Relaxed surfaces of Co2PO5 (I41/amd)

Miller indices refer to the conventional cell with roughly a = 5.4 Å, c = 12.5 Å. A slab's termination, or an adsorbate's site, needn't be the most stable one. Unless it was free, the lattice is the bulk crystal's, which may come from another functional.

A (001) slab with O added as an adsorbate (8 Co, 21 O and 4 P atoms, net moment 2.2 μB), relaxed in r2SCAN with the first 23 atoms held:
33
Lattice="5.3342 0 0 0 5.3342 0 0 0 26.0802" pbc="T T F"
O 1.222 1.285 6.187
O 4.113 1.285 6.187
Co 2.667 0.232 6.401
P 0 1.36 7.126
O 2.667 4.117 7.303
O 0 2.739 7.812
O 0 0.202 8.122
Co 1.31 3.956 8.793
Co 4.025 3.956 8.793
O 2.667 2.448 9.285
O 2.667 5.222 9.582
P 2.667 1.271 10.269
O 0 3.934 10.28
O 1.376 1.329 11.091
O 3.958 1.329 11.091
Co 0 2.648 11.805
Co 0 5.316 11.775
O 1.376 3.996 12.489
O 3.958 3.996 12.489
O 0 1.267 13.301
P 2.667 3.938 13.311
O 2.667 2.555 13.998
O 2.667 5.115 14.295
Co 1.291 1.291 14.843
Co 4.043 1.291 14.843
O 0 2.803 15.407
O 0 0.012 15.726
O 2.667 1.493 16.205
P 0 3.96 16.434
O 1.261 3.875 17.284
O 4.074 3.875 17.284
Co 2.667 2.692 17.496
O 2.667 1.837 18.881

A (001) slab (8 Co, 20 O and 4 P atoms, net moment 2.1 μB), relaxed in r2SCAN with the first 23 atoms held:
32
Lattice="5.3342 0 0 0 5.3342 0 0 0 26.0802" pbc="T T F"
O 1.222 1.285 6.187
O 4.113 1.285 6.187
Co 2.667 0.232 6.401
P 0 1.36 7.126
O 2.667 4.117 7.303
O 0 2.739 7.812
O 0 0.202 8.122
Co 1.31 3.956 8.793
Co 4.025 3.956 8.793
O 2.667 2.448 9.285
O 2.667 5.222 9.582
P 2.667 1.271 10.269
O 0 3.934 10.28
O 1.376 1.329 11.091
O 3.958 1.329 11.091
Co 0 2.648 11.805
Co 0 5.316 11.775
O 1.376 3.996 12.489
O 3.958 3.996 12.489
O 0 1.267 13.301
P 2.667 3.938 13.311
O 2.667 2.555 13.998
O 2.667 5.115 14.295
Co 1.308 1.29 14.787
Co 4.027 1.29 14.787
O 0 2.873 15.457
O 0 0.073 15.771
O 2.667 1.448 16.278
P 0 4.028 16.455
Co 2.667 2.898 17.179
O 1.221 3.951 17.394
O 4.113 3.951 17.394

A (001) slab with OH added as an adsorbate (8 Co, 1 H, 21 O and 4 P atoms, net moment 2.1 μB), relaxed in r2SCAN with the first 23 atoms held:
34
Lattice="5.3342 0 0 0 5.3342 0 0 0 26.0802" pbc="T T F"
O 1.222 1.285 6.187
O 4.113 1.285 6.187
Co 2.667 0.232 6.401
P 0 1.36 7.126
O 2.667 4.117 7.303
O 0 2.739 7.812
O 0 0.202 8.122
Co 1.31 3.956 8.793
Co 4.025 3.956 8.793
O 2.667 2.448 9.285
O 2.667 5.222 9.582
P 2.667 1.271 10.269
O 0 3.934 10.28
O 1.376 1.329 11.091
O 3.958 1.329 11.091
Co 0 2.648 11.805
Co 0 5.316 11.775
O 1.376 3.996 12.489
O 3.958 3.996 12.489
O 0 1.267 13.301
P 2.667 3.938 13.311
O 2.667 2.555 13.998
O 2.667 5.115 14.295
Co 1.222 1.273 14.79
Co 3.964 1.28 14.836
O 5.24 2.765 15.426
O 5.244 5.314 15.702
O 2.449 1.484 16.223
P 5.201 3.941 16.432
O 3.896 3.886 17.222
O 1.082 3.855 17.353
Co 2.512 2.659 17.518
H 2.648 1.018 19.224
O 2.614 1.981 19.152

A (001) slab with O added as an adsorbate (8 Co, 21 O and 4 P atoms, net moment 2.2 μB), relaxed in r2SCAN with the first 23 atoms held:
33
Lattice="5.3342 0 0 0 5.3342 0 0 0 26.0802" pbc="T T F"
O 1.222 1.285 6.187
O 4.113 1.285 6.187
Co 2.667 0.232 6.401
P 0 1.36 7.126
O 2.667 4.117 7.303
O 0 2.739 7.812
O 0 0.202 8.122
Co 1.31 3.956 8.793
Co 4.025 3.956 8.793
O 2.667 2.448 9.285
O 2.667 5.222 9.582
P 2.667 1.271 10.269
O 0 3.934 10.28
O 1.376 1.329 11.091
O 3.958 1.329 11.091
Co 0 2.648 11.805
Co 0 5.316 11.775
O 1.376 3.996 12.489
O 3.958 3.996 12.489
O 0 1.267 13.301
P 2.667 3.938 13.311
O 2.667 2.555 13.998
O 2.667 5.115 14.295
Co 1.241 1.284 14.843
Co 3.958 1.281 14.831
O 5.234 2.771 15.404
O 5.244 5.319 15.693
O 2.443 1.459 16.227
P 5.169 3.944 16.416
O 3.829 3.899 17.138
O 1.004 3.825 17.384
Co 2.473 2.698 17.506
O 2.621 1.921 18.943

A (001) slab (8 Co, 20 O and 4 P atoms, net moment 1.9 μB), relaxed in r2SCAN with the first 23 atoms held:
32
Lattice="5.3342 0 0 0 5.3342 0 0 0 26.0802" pbc="T T F"
O 1.222 1.285 6.187
O 4.113 1.285 6.187
Co 2.667 0.232 6.401
P 0 1.36 7.126
O 2.667 4.117 7.303
O 0 2.739 7.812
O 0 0.202 8.122
Co 1.31 3.956 8.793
Co 4.025 3.956 8.793
O 2.667 2.448 9.285
O 2.667 5.222 9.582
P 2.667 1.271 10.269
O 0 3.934 10.28
O 1.376 1.329 11.091
O 3.958 1.329 11.091
Co 0 2.648 11.805
Co 0 5.316 11.775
O 1.376 3.996 12.489
O 3.958 3.996 12.489
O 0 1.267 13.301
P 2.667 3.938 13.311
O 2.667 2.555 13.998
O 2.667 5.115 14.295
Co 1.251 1.277 14.759
Co 3.971 1.284 14.805
O 5.247 2.83 15.479
O 5.261 0.039 15.749
O 2.519 1.439 16.269
P 5.214 4.009 16.454
Co 2.515 2.887 17.172
O 3.952 3.958 17.337
O 1.061 3.92 17.444
